Relaxed structures: In0.875Al0.125Sb/In0.625Al0.375Sb on InSb(001)

Each layer is strained to the substrate's lattice, and an alloy is one quasirandom cell.

A superlattice of the two layers (Al10In38Sb48), relaxed in r2SCAN:
96
Lattice="9.2306 0 0 0 9.2306 0 0 0 37.9652" pbc="T T T"
In 0.01 0.001 0.81
In 4.605 0.002 0.855
In 0.008 4.613 0.859
Al 4.605 4.613 0.864
Sb 6.935 0.004 2.433
Sb 2.392 4.605 2.401
Sb 6.837 4.612 2.372
Sb 2.295 0.011 2.461
In 6.913 2.324 4.034
In 2.318 6.907 4.035
In 6.913 6.907 4.02
In 2.319 2.324 4.076
Sb 9.226 6.915 5.634
Sb 4.637 2.305 5.693
Sb 9.211 2.315 5.674
Sb 4.62 6.926 5.652
In 4.64 4.633 7.283
In 9.206 4.632 7.28
In 4.64 9.213 7.29
In 9.207 9.213 7.286
Sb 2.316 -0.001 8.878
Sb 2.307 4.616 8.856
Sb 6.925 4.705 8.942
Sb 6.914 9.141 8.963
In 2.327 2.319 10.48
In 6.907 2.318 10.477
In 2.325 6.912 10.482
Al 6.91 6.91 10.482
Sb 4.705 6.839 12.046
Sb 9.144 6.929 11.981
Sb 0 2.299 12.063
Sb 4.619 2.39 12.128
Al 4.634 4.635 13.611
In 9.215 4.637 13.626
In 4.633 9.209 13.623
In 9.213 9.207 13.654
Sb 2.401 4.636 15.121
Sb 6.831 4.618 15.163
Sb 2.324 9.213 15.236
Sb 6.906 9.228 15.279
In 2.344 2.344 16.791
In 6.888 2.344 16.838
In 2.345 6.887 16.826
In 6.887 6.887 16.846
Sb 0.014 2.325 18.39
Sb 0.008 6.906 18.405
Sb 4.601 2.391 18.498
Sb 4.608 6.84 18.514
In 0.006 0.003 20.007
In 4.608 0.003 20.04
In 0.006 4.613 20.037
Al 4.607 4.612 20.014
Sb 6.82 4.612 21.53
Sb 6.93 0.003 21.633
Sb 2.408 4.614 21.561
Sb 2.3 0.001 21.66
In 2.343 2.34 23.239
In 6.89 2.341 23.205
In 2.343 6.891 23.237
In 6.89 6.889 23.201
Sb 9.213 2.405 24.801
Sb 9.212 6.825 24.799
Sb 4.636 2.307 24.905
Sb 4.636 6.924 24.903
Al 4.651 0 26.329
In 9.187 0 26.317
Al 4.647 4.616 26.323
Al 9.193 4.616 26.313
Sb 2.303 4.616 27.669
Sb 2.398 0 27.767
Sb 6.921 4.615 27.827
Sb 6.824 0 27.923
In 2.338 2.339 29.331
Al 6.895 2.336 29.328
In 2.338 6.891 29.331
Al 6.895 6.895 29.328
Sb 9.142 2.3 30.801
Sb 9.142 6.931 30.801
Sb 4.707 2.405 30.896
Sb 4.707 6.826 30.896
In 4.648 0 32.415
In 9.196 -0.001 32.443
Al 4.651 4.616 32.426
In 9.2 4.616 32.411
Sb 2.395 4.614 33.896
Sb 2.324 0 34.009
Sb 6.838 4.615 33.977
Sb 6.904 0 34.09
In 2.347 2.346 35.589
In 6.886 2.346 35.646
In 2.347 6.884 35.587
In 6.886 6.885 35.646
Sb 0.016 2.327 37.178
Sb 0.018 6.905 37.181
Sb 4.599 2.4 37.299
Sb 4.598 6.829 37.302
